Relaxed structures: R-3m RbSmSe2(10-14) on R-3m RbNdSe2(10-14)

1 cell of RbSmSe2(10-14) on 1 of RbNdSe2(10-14), with [1-210] along [1-210]; the film is strained by +1.3% and +0.5% in the plane and +0.0% along its normal. The learned potential PET-MAD placed the film on the substrate, for up to three pairs of terminations. DFT then relaxed up to 6 Å on each side of the interface, with the rest of the substrate held and the rest of the film rigid, and the same atoms of each slab alone.

The interface (6 Nd, 12 Rb, 24 Se and 6 Sm atoms), relaxed in r2SCAN+rVV10:
48
Lattice="4.3439 0 0 0 9.3783 0 0 0 50.4" pbc="T T F"
Se 0.003 1.818 7.646
Rb 2.178 8.514 7.687
Nd 2.172 3.738 8.024
Se 0 5.84 8.03
Se 2.171 3.883 10.939
Rb 0.002 1.235 11.046
Nd 4.343 5.985 11.031
Se 2.169 8.018 11.227
Se 0 6 14.088
Rb 2.172 3.342 14.286
Nd 2.172 8.031 14.286
Se 0 0.685 14.484
Se 2.172 8.011 17.267
Nd 0 0.665 17.465
Rb 0 5.354 17.465
Se 2.172 2.697 17.663
Se 0.001 0.681 20.457
Nd 2.173 2.715 20.646
Rb 2.173 7.407 20.659
Se 0.001 4.751 20.848
Se 2.173 2.721 23.635
Rb 0.002 0.062 23.836
Nd 0.001 4.754 23.832
Se 2.174 6.786 24.057
Se 0.002 4.753 26.81
Rb 2.174 2.057 26.987
Sm 2.174 6.748 26.994
Se 0.002 8.746 27.196
Se 2.175 6.723 29.94
Rb 0.004 4.026 30.131
Sm 0.003 8.727 30.123
Se 2.175 1.338 30.314
Se 0.004 8.779 33.073
Sm 2.175 1.306 33.248
Rb 2.174 5.999 33.252
Se 0.002 3.216 33.43
Se 2.176 1.382 36.221
Sm 0.003 3.288 36.396
Rb 0.002 7.98 36.399
Se 2.174 5.197 36.578
Se 0.003 3.24 39.295
Rb 2.174 0.547 39.508
Sm 2.174 5.149 39.489
Se 4.342 7.14 39.581
Sm 4.343 7.242 42.321
Se 2.173 5.247 42.354
Rb 0.005 2.482 42.775
Se 2.171 9.024 42.782

The strained slab of R-3m RbSmSe2(10-14) alone (6 Rb, 12 Se and 6 Sm atoms), relaxed in r2SCAN+rVV10:
24
Lattice="4.3439 0 0 0 9.3783 0 0 0 30.24" pbc="T T F"
Rb 2.179 1.989 7.092
Se 0.006 4.756 7.105
Sm 2.178 6.602 7.535
Se 0.006 8.637 7.485
Se 2.178 6.7 10.33
Rb 0.006 3.965 10.412
Sm 0.006 8.743 10.404
Se 2.178 1.317 10.577
Se 0.007 8.723 13.368
Sm 2.177 1.25 13.543
Rb 2.177 5.943 13.547
Se 0.004 3.16 13.725
Se 2.179 1.326 16.515
Sm 0.005 3.232 16.69
Rb 0.005 7.924 16.694
Se 2.176 5.141 16.872
Se 0.005 3.185 19.59
Rb 2.177 0.492 19.803
Sm 2.176 5.093 19.783
Se 0.001 7.084 19.876
Se 2.176 5.191 22.648
Sm 0.002 7.186 22.616
Rb 0.008 2.427 23.07
Se 2.173 8.968 23.077
